Relaxed point defects in C6H12O (Pc)

Each is one defect in a periodic cell, named by the atoms that it adds and removes. Nearby atoms may have rearranged, and its site needn't be the most stable one. Unless it was free, the lattice is the bulk crystal's, which may come from another functional.

V in place of one C atom (C47H96O8V, charge -3, atomic moments summing to 1.8 μB), loosely relaxed in r2SCAN+rVV10:
152
Lattice="2.4278 6.2837 -7.5582 2.4278 -6.2837 -7.5582 -11.876 0 -0.0187" pbc="T T T"
H -7.192 -0.089 -14.04
H -1.178 -0.563 -13.727
H 2.582 -0.858 -13.253
H -3.535 -0.128 -12.771
H -1.58 1.54 -12.836
H -6.994 -1.713 -12.434
H 1.686 0.32 -12.272
O 0.504 -2.038 -12.215
C 2.373 -0.535 -12.225
H -7.725 0.683 -12.073
H -2.151 -2.517 -12.015
H -5.548 1.053 -12.029
C -3.629 0.112 -11.703
C -1.681 1.694 -11.745
H -0.034 2.795 -11.557
C 1.696 -1.668 -11.48
C 3.674 -0.149 -11.524
C -4.592 1.288 -11.55
C -2.633 2.87 -11.527
C -7.261 -1.346 -11.431
C 2.62 -2.862 -11.318
H -1.541 -0.396 -11.307
H -4.043 -0.784 -11.226
O -0.404 1.915 -11.183
C -2.249 0.422 -11.133
H 2.285 2.288 -11.097
H -7.121 2.696 -10.978
H -6.33 -1.049 -10.931
C -7.83 3.518 -10.807
C -7.942 -2.48 -10.666
H -7.29 -3.364 -10.638
H -2.837 -3.098 -10.503
H 1.394 -1.289 -10.496
H -8.436 0.213 -10.532
H -4.811 1.448 -10.484
H -2.72 3.04 -10.445
H -2.3 0.571 -10.047
H -0.6 -4.135 -9.846
H -8 3.545 -9.722
H -8.114 -2.152 -9.628
H -4.759 -2.161 -9.643
H 1.433 0.657 -9.542
H -4.962 3.894 -9.491
H -0.602 2.021 -9.397
H -8.184 1.443 -8.859
H -2.711 4.845 -8.94
H -5.832 -3.164 -8.685
H 1.675 -3.074 -8.653
H 0.819 -0.812 -8.676
H -4.194 0.28 -8.741
H -8.144 -4.727 -8.598
C -5.059 -2.388 -8.61
H -2.406 -1.521 -8.647
H -6.458 -0.726 -8.567
C 1.286 0.176 -8.563
H 1.571 3.341 -8.597
O -1.051 1.96 -8.526
C -5.142 3.771 -8.412
H -6.698 5.28 -8.41
H -3.406 -3.776 -8.331
H -5.844 2.933 -8.312
O -0.702 -4.194 -8.224
H -3.335 2.577 -8.125
H -1.097 2.857 -8.124
C -5.632 -1.126 -7.968
H -8.992 5.553 -7.969
C -2.863 4.659 -7.865
C -5.781 5.044 -7.859
C -3.848 -2.902 -7.839
C -4.549 -0.067 -7.76
C -8.416 1.309 -7.778
H -1.139 -3.388 -7.657
C -3.814 3.473 -7.722
C -8.432 -4.94 -7.558
C 0.522 -4.518 -7.569
C 1.496 -3.343 -7.604
C -2.76 -1.835 -7.64
C 2.364 0.276 -7.556
C -9.415 -6.108 -7.526
C 1.659 3.071 -7.526
H -7.997 3.431 -7.523
H -5.275 -5.457 -7.428
O -1.568 4.391 -7.353
H -2.771 -5.824 -7.341
H -4.978 0.814 -7.269
H -7.468 0.971 -7.32
C -8.783 2.698 -7.211
C -3.475 5.909 -7.244
H 1.038 -2.464 -7.139
H -9.159 -0.658 -7.116
H -7.512 -5.214 -7.026
H -8.371 -2.829 -7.019
H -6.071 -1.39 -6.993
C -3.355 -0.599 -6.967
V 0.516 1.311 -6.995
H 1.352 3.966 -6.959
C -9.053 -3.685 -6.947
O -1.682 -2.357 -6.912
H -4.157 -3.233 -6.837
H -2.576 0.168 -6.837
H -6.093 4.849 -6.824
H -3.975 3.286 -6.651
H 0.297 -4.755 -6.513
H -1.639 4.152 -6.389
H -8.717 2.625 -6.119
H -3.681 -0.89 -5.957
H -1.074 1.662 -6.04
H -9.229 -3.855 -5.874
H -6.158 2.343 -5.763
H -6.329 -3.821 -5.664
H -1.77 -2.225 -5.537
H 1.326 1.443 -5.433
H 0.101 -0.596 -5.221
H -5.791 -0.182 -5.086
H 0.454 -3.192 -5.001
H -3.746 1.508 -4.993
H -9.468 -1.436 -4.777
C -6.357 2.533 -4.698
H 0.406 2.954 -4.734
H -7.064 3.37 -4.677
C -6.432 -3.71 -4.574
H -7.908 1.021 -4.647
O -1.928 -2.18 -4.471
H -7.125 -2.874 -4.421
H -4.627 -2.507 -4.406
H -2.222 3.396 -4.253
C -0.12 -0.595 -4.141
C -6.01 0.125 -4.054
C -7.002 1.289 -4.088
H -0.845 0.213 -4.005
C -4.067 1.737 -3.965
C -5.058 2.9 -3.987
C 0.286 -3.062 -3.922
H -10.324 0.646 -3.815
C -0.721 -1.925 -3.741
C -9.687 -1.424 -3.698
H -6.461 -0.749 -3.567
C -10.692 -0.314 -3.427
H -3.977 -0.33 -3.391
C -4.7 0.493 -3.351
O -2.874 2.097 -3.28
H -8.738 -1.218 -3.184
H -0.319 2.638 -3.186
H -7.322 1.526 -3.063
H -1.01 -1.89 -2.679
H -10.87 -0.244 -2.346
H -4.889 0.703 -2.288
H -1.111 0.726 -1.705
H -7.073 0.225 -1.39
H -1.985 -0.314 -0.571
C -1.285 0.526 -0.638
C -7.246 -0.053 -0.341

V in place of one C atom (C47H96O8V, charge -2, atomic moments summing to 1 μB), loosely relaxed in r2SCAN+rVV10:
152
Lattice="2.4278 6.2837 -7.5582 2.4278 -6.2837 -7.5582 -11.876 0 -0.0187" pbc="T T T"
H -7.178 -0.078 -14.056
H -1.199 -0.571 -13.716
H 2.581 -0.868 -13.248
H -3.515 -0.12 -12.77
H -1.537 1.558 -12.79
H -6.963 -1.696 -12.428
O 0.533 -2.107 -12.224
C 2.371 -0.567 -12.213
H 1.669 0.277 -12.249
H -7.744 0.67 -12.059
H -2.144 -2.516 -11.992
H -5.551 1.041 -12.049
C -3.624 0.115 -11.702
C -1.685 1.717 -11.706
C -4.598 1.286 -11.566
C 1.719 -1.731 -11.487
C 3.667 -0.169 -11.509
C -2.657 2.89 -11.538
H -0.025 2.853 -11.536
C -7.249 -1.352 -11.423
C 2.658 -2.911 -11.336
H -1.543 -0.378 -11.274
H -4.038 -0.783 -11.23
C -2.254 0.441 -11.111
O -0.425 1.979 -11.116
H 2.311 2.291 -11.087
H -7.101 2.723 -10.956
H -6.329 -1.045 -10.912
C -7.817 3.542 -10.8
C -7.914 -2.506 -10.674
H -7.242 -3.374 -10.637
H -2.822 -3.107 -10.479
H 1.403 -1.376 -10.497
H -8.44 0.189 -10.516
H -4.825 1.453 -10.502
H -2.767 3.072 -10.459
H -2.331 0.584 -10.025
H -0.573 -4.135 -9.852
H -7.983 3.6 -9.715
H -8.102 -2.193 -9.635
H -4.771 -2.177 -9.614
H 1.399 0.599 -9.532
H -0.671 2.14 -9.54
H -4.987 3.9 -9.493
H -2.716 4.837 -8.922
H -8.237 1.443 -8.83
H -5.833 -3.192 -8.654
H 1.671 -3.062 -8.661
H -4.236 0.258 -8.733
H -8.14 -4.703 -8.611
C -5.064 -2.412 -8.58
H -2.421 -1.545 -8.636
H 0.783 -0.849 -8.614
C 1.284 0.118 -8.553
O -0.968 2.094 -8.584
H 1.676 3.408 -8.561
H -6.483 -0.764 -8.522
C -5.169 3.774 -8.415
H -6.713 5.296 -8.406
H -3.408 -3.797 -8.308
H -5.868 2.934 -8.318
O -0.692 -4.189 -8.245
H -1.164 2.99 -8.216
H -3.374 2.565 -8.138
H -8.972 5.578 -7.994
C -5.647 -1.157 -7.933
C -2.891 4.649 -7.851
C -5.798 5.049 -7.857
C -3.847 -2.923 -7.813
H -1.134 -3.389 -7.665
C -4.57 -0.087 -7.744
C -8.431 1.31 -7.749
C -3.843 3.463 -7.725
C -8.43 -4.919 -7.573
C 0.525 -4.513 -7.578
C 1.497 -3.334 -7.612
C -2.769 -1.85 -7.625
C -9.407 -6.094 -7.543
C 2.296 0.334 -7.519
C 1.741 3.11 -7.498
H -5.279 -5.454 -7.422
H -7.932 3.413 -7.448
H -2.779 -5.839 -7.329
H -7.488 0.921 -7.328
O -1.599 4.358 -7.317
H -4.998 0.792 -7.246
V 0.518 1.45 -7.213
C -3.492 5.9 -7.233
H 1.027 -2.465 -7.139
C -8.721 2.696 -7.141
H -7.51 -5.19 -7.04
C -9.052 -3.667 -6.953
H -8.371 -2.81 -7.027
H -6.067 -1.426 -6.951
C -3.363 -0.608 -6.965
O -1.678 -2.363 -6.917
H -9.344 -0.52 -6.899
H -2.583 0.159 -6.86
H 1.38 3.967 -6.911
H -4.153 -3.249 -6.809
H -6.107 4.856 -6.82
H -4.01 3.272 -6.655
H 0.295 -4.753 -6.524
H -1.689 4.182 -6.339
H -0.845 1.427 -6.132
H -8.67 2.613 -6.052
H -9.223 -3.84 -5.88
H -3.667 -0.888 -5.945
H -6.33 -3.83 -5.679
H 1.209 1.458 -5.683
H -6.147 2.348 -5.741
H -1.768 -2.261 -5.583
H 0.044 -0.616 -5.283
H -5.782 -0.182 -5.069
H 0.476 -3.203 -4.994
H -3.764 1.5 -4.987
H -9.449 -1.471 -4.805
H 0.447 2.927 -4.759
C -6.347 2.533 -4.675
C -6.447 -3.711 -4.592
H -7.892 1.013 -4.626
H -7.05 3.374 -4.647
H -7.142 -2.874 -4.451
O -1.909 -2.21 -4.486
H -4.646 -2.489 -4.417
C -0.135 -0.603 -4.199
H -2.241 3.368 -4.205
C -6.989 1.288 -4.067
C -5.999 0.123 -4.036
H -0.863 0.198 -4.042
C -4.062 1.732 -3.952
C -5.047 2.898 -3.965
C 0.307 -3.059 -3.918
H -10.319 0.657 -3.922
C -0.711 -1.93 -3.762
C -9.684 -1.41 -3.732
H -6.452 -0.751 -3.551
C -10.694 -0.287 -3.514
H -3.968 -0.332 -3.376
C -4.693 0.492 -3.334
O -2.852 2.093 -3.291
H -8.74 -1.18 -3.219
H -0.271 2.581 -3.207
H -7.312 1.523 -3.042
H -0.999 -1.868 -2.7
H -10.855 -0.165 -2.435
H -4.877 0.706 -2.272
H -1.105 0.737 -1.724
H -7.078 0.221 -1.382
C -1.279 0.537 -0.657
H -1.978 -0.305 -0.591
C -7.258 -0.053 -0.334

V in place of one C atom (C47H96O8V, atomic moments summing to 0.9 μB), loosely relaxed in r2SCAN+rVV10:
152
Lattice="2.4278 6.2837 -7.5582 2.4278 -6.2837 -7.5582 -11.876 0 -0.0187" pbc="T T T"
C -1.206 -0.347 -14.68
H -7.182 -0.163 -14.11
H -1.357 -0.559 -13.611
H 2.572 -0.802 -13.17
H -3.569 -0.158 -12.683
H -1.557 1.505 -12.706
H -6.888 -1.612 -12.428
O 0.576 -2.124 -12.165
C 2.389 -0.561 -12.112
H 1.668 0.266 -12.091
H -5.617 1.048 -12.081
H -7.733 0.688 -11.977
H -2.164 -2.523 -11.94
C -3.717 0.123 -11.632
C -4.683 1.306 -11.571
C -1.773 1.709 -11.649
C -8.174 -0.169 -11.456
C -2.727 2.893 -11.549
C 2.751 -2.945 -11.4
C 1.774 -1.778 -11.446
C -7.191 -1.338 -11.406
H -4.147 -0.756 -11.138
H -1.656 -0.364 -11.108
O -0.501 2.01 -11.052
C -2.368 0.465 -11.01
H -6.281 -1.037 -10.875
H 2.294 2.386 -10.942
H -7.111 2.81 -10.82
H -7.123 -3.402 -10.732
C -7.82 -2.554 -10.729
C -7.818 3.646 -10.744
H -4.945 1.515 -10.523
H -2.867 3.13 -10.484
H -2.776 -3.166 -10.415
H 1.491 -1.511 -10.417
H -8.371 0.166 -10.428
H -0.684 2.231 -10.106
H -0.496 -4.201 -9.971
H -2.489 0.668 -9.935
H -8.019 -2.318 -9.672
H -7.991 3.806 -9.669
H -4.899 -2.285 -9.509
H 1.598 0.433 -9.469
H -5.098 3.949 -9.427
H -2.577 -1.435 -8.822
H -4.5 0.271 -8.817
H -2.819 4.922 -8.825
H 1.694 -3.101 -8.673
H -8.115 -4.746 -8.61
H -8.047 1.512 -8.628
H 1.94 3.365 -8.582
O -1.023 2.451 -8.483
H -5.817 -3.294 -8.4
C -5.103 -2.462 -8.442
H -6.604 -0.905 -8.397
H 0.731 -0.69 -8.379
C 1.388 0.196 -8.419
C -5.278 3.813 -8.35
O -0.667 -4.229 -8.311
H -5.959 2.958 -8.261
H -6.833 5.318 -8.338
H -3.345 -3.722 -8.212
H -3.473 2.627 -8.112
H -8.962 5.542 -8.072
H -1.029 -3.401 -7.887
H -8.659 -0.849 -7.914
H -1.295 3.312 -7.93
C -2.813 -1.675 -7.774
C -5.716 -1.205 -7.83
C -4.717 -0.048 -7.788
C -3.021 4.71 -7.765
C -5.926 5.071 -7.778
C -3.798 -2.84 -7.743
C -3.95 3.506 -7.665
C -9.407 -6.149 -7.589
C -8.425 -4.978 -7.58
C 0.541 -4.558 -7.613
C 1.509 -3.38 -7.625
C -9.232 0.032 -7.586
C -8.306 1.251 -7.59
V 0.299 1.637 -7.617
C 1.727 3.034 -7.554
H -5.425 -5.434 -7.315
H -5.155 0.821 -7.284
H -2.931 -5.792 -7.195
O -1.56 -2.025 -7.171
O -1.73 4.432 -7.193
H 1.037 -2.515 -7.143
C -3.412 -0.447 -7.105
H -2.685 0.375 -7.128
H -7.366 0.984 -7.093
H -7.52 -5.259 -7.033
C -9.052 -3.734 -6.957
H -8.357 -2.887 -7.003
H 1.317 3.894 -7.005
C -8.898 2.481 -6.897
H -6.058 -1.435 -6.809
H -8.122 3.263 -6.846
H -3.995 -3.1 -6.692
H -6.241 4.865 -6.744
H 0.283 -4.801 -6.568
H -4.116 3.284 -6.601
H -9.515 -0.191 -6.544
H -1.682 -2.091 -6.18
H -1.81 4.287 -6.197
H -0.158 1.403 -6.053
H -3.59 -0.687 -6.046
H -9.242 -3.918 -5.889
H -9.125 2.226 -5.851
H -6.355 -3.878 -5.71
H -6.204 2.36 -5.655
H 0.069 -0.749 -5.438
H -3.853 1.487 -5.051
H -5.839 -0.196 -5.036
H 0.485 -3.241 -4.9
H 0.522 3.011 -4.87
H -9.374 -1.564 -4.837
C -6.5 -3.72 -4.631
C -6.374 2.529 -4.581
H -7.189 -2.873 -4.534
H -4.7 -2.509 -4.459
O -1.867 -2.139 -4.544
H -7.91 1 -4.483
H -7.073 3.371 -4.509
C -0.091 -0.58 -4.363
H -0.82 0.233 -4.284
H -2.277 -2.966 -4.169
H -10.236 0.685 -4.212
H -2.226 3.342 -4.171
C -6.007 0.1 -3.99
C -6.985 1.273 -3.961
C -4.073 1.701 -3.994
C -5.044 2.876 -3.918
C 0.308 -3.004 -3.841
C -0.683 -1.846 -3.786
C -9.647 -1.368 -3.789
C -10.643 -0.211 -3.727
H -6.441 -0.775 -3.492
H -3.95 -0.369 -3.43
O -2.81 2.031 -3.403
H -8.721 -1.096 -3.269
C -4.668 0.459 -3.349
H -0.149 2.487 -3.336
H -7.266 1.497 -2.922
H -0.975 -1.666 -2.737
H -10.813 0.057 -2.675
H -4.803 0.666 -2.277
H -1.095 0.714 -1.764
H -7.203 0.266 -1.279
H -1.988 -0.334 -0.654
C -1.273 0.497 -0.7
C -7.393 -0.023 -0.236

V in place of one C atom (C47H96O8V, charge +2, atomic moments summing to 1 μB), loosely relaxed in r2SCAN+rVV10:
152
Lattice="2.4278 6.2837 -7.5582 2.4278 -6.2837 -7.5582 -11.876 0 -0.0187" pbc="T T T"
H -0.396 0.302 -14.653
H -7.123 0.01 -13.955
H -1.307 -0.773 -13.577
H 2.368 -0.642 -12.949
H -1.466 1.424 -12.685
H -3.432 -0.218 -12.572
H -6.992 -1.444 -12.395
H -5.487 1.029 -12.056
H -2.223 -2.489 -11.994
O 0.46 -2.149 -11.904
C 2.248 -0.485 -11.867
H -7.881 0.781 -11.761
H 1.508 0.315 -11.735
C -1.651 1.685 -11.635
C -2.584 2.886 -11.57
C -3.592 0.12 -11.537
C -4.558 1.305 -11.541
C 2.72 -2.915 -11.382
C 1.723 -1.773 -11.264
C -7.262 -1.257 -11.344
H -7 2.815 -11.295
C 3.6 -0.116 -11.249
O -0.339 2.002 -11.116
H 2.373 2.441 -11.112
H -4.031 -0.73 -11.001
H -1.537 -0.359 -10.968
H -7.106 -3.367 -10.861
C -2.24 0.482 -10.919
C -7.824 -2.545 -10.75
H -6.338 -0.969 -10.83
H -2.861 -3.107 -10.466
H -4.836 1.555 -10.506
H -2.724 3.162 -10.512
H 1.449 -1.608 -10.214
H -8.418 0.161 -10.213
H -0.388 2.196 -10.16
H -0.543 -4.136 -9.859
H -2.376 0.74 -9.855
H -7.711 3.653 -9.939
H -7.973 -2.415 -9.668
H -5.033 -2.364 -9.491
H -4.919 3.872 -9.519
H 1.242 0.711 -9.382
H 1.672 -3.295 -8.877
H -2.644 -1.553 -8.851
H -8.172 -4.884 -8.757
H -4.596 0.163 -8.802
H -8.965 3.891 -8.719
H -2.576 4.78 -8.746
O 0.434 2.877 -8.566
C -5.131 3.68 -8.456
H -5.912 -3.392 -8.366
C -5.201 -2.557 -8.421
H -8.296 1.545 -8.404
H -5.809 2.817 -8.428
H -6.688 5.18 -8.422
O -0.681 -4.317 -8.319
H -3.447 -3.832 -8.262
H -6.698 -0.995 -8.284
H -9.063 -0.812 -8.28
H 0.179 -0.169 -8.262
C 1.046 0.496 -8.324
H -3.336 2.475 -8.213
V 1.442 4.306 -8.173
H -1.101 -3.505 -7.873
H 0.322 5.934 -7.901
C 1.524 -3.434 -7.797
C -3.877 -2.951 -7.767
C -2.884 -1.798 -7.806
C -5.782 -1.306 -7.764
C -4.779 -0.153 -7.765
C -5.797 4.911 -7.84
H -8.858 5.499 -7.845
C -4.83 6.095 -7.795
C -8.404 -4.996 -7.69
C 2.31 -0.052 -7.659
C -3.828 3.334 -7.736
C -2.894 4.53 -7.722
C 0.532 -4.579 -7.62
C 0.8 1.836 -7.619
C -9.392 -6.144 -7.472
C -8.712 1.194 -7.451
H 1.052 -2.522 -7.416
H -1.211 3.516 -7.415
H -5.294 -5.609 -7.303
H -8.318 -2.874 -7.32
H -7.47 -5.239 -7.175
O -1.622 -2.179 -7.209
H -2.717 0.252 -7.173
H -5.194 0.72 -7.244
C -9.011 -3.706 -7.148
C -3.452 -0.564 -7.123
H -9.308 3.24 -7.073
C -3.527 5.743 -7.075
O -1.686 4.225 -6.955
H -0.013 1.767 -6.882
C 2.142 2.203 -6.902
H -7.882 1.046 -6.755
H -6.133 4.668 -6.82
H -4.045 -3.226 -6.715
H -6.071 -1.545 -6.729
H 2.063 -0.505 -6.693
H -4.042 3.052 -6.695
H 0.306 -4.72 -6.55
H 0.998 4.483 -6.629
H -1.715 -2.148 -6.224
H -9.139 -3.786 -6.06
H -3.603 -0.796 -6.057
H -9.857 2.151 -5.835
H -6.209 -3.94 -5.713
H -6.214 2.333 -5.709
H 0.066 -0.571 -5.451
H -1.858 4.108 -5.348
H 0.432 -3.124 -5.09
H -9.326 -1.395 -5.048
H -5.791 -0.181 -5.04
H -3.812 1.523 -5.018
H 0.442 3.176 -4.897
C -6.361 -3.748 -4.64
H -7.041 -2.889 -4.575
C -6.405 2.523 -4.641
H -7.112 3.362 -4.591
H -4.556 -2.535 -4.514
O -1.835 -2.026 -4.476
H -7.909 0.967 -4.521
C -0.034 -0.469 -4.359
H -2.189 -2.914 -4.166
H -0.758 0.337 -4.182
H -10.156 0.769 -4.112
C 0.372 -2.94 -4.007
C -9.557 -1.317 -3.976
C -5.991 0.118 -4.001
C -6.995 1.27 -3.996
C -4.112 1.755 -3.987
C -5.093 2.912 -3.958
C -0.603 -1.778 -3.851
H -2.425 3.117 -3.816
C -10.554 -0.182 -3.742
C -10.108 -2.648 -3.48
H -8.612 -1.091 -3.472
H -6.407 -0.764 -3.501
H -3.941 -0.307 -3.394
H -0.123 2.452 -3.388
C -4.673 0.51 -3.327
O -2.855 2.136 -3.32
H -7.29 1.504 -2.962
H -0.793 -1.628 -2.723
H -10.682 -0.051 -2.657
H -4.849 0.721 -2.262
H -1.18 0.474 -1.686
H -7.03 0.128 -1.264
C -1.287 0.399 -0.592
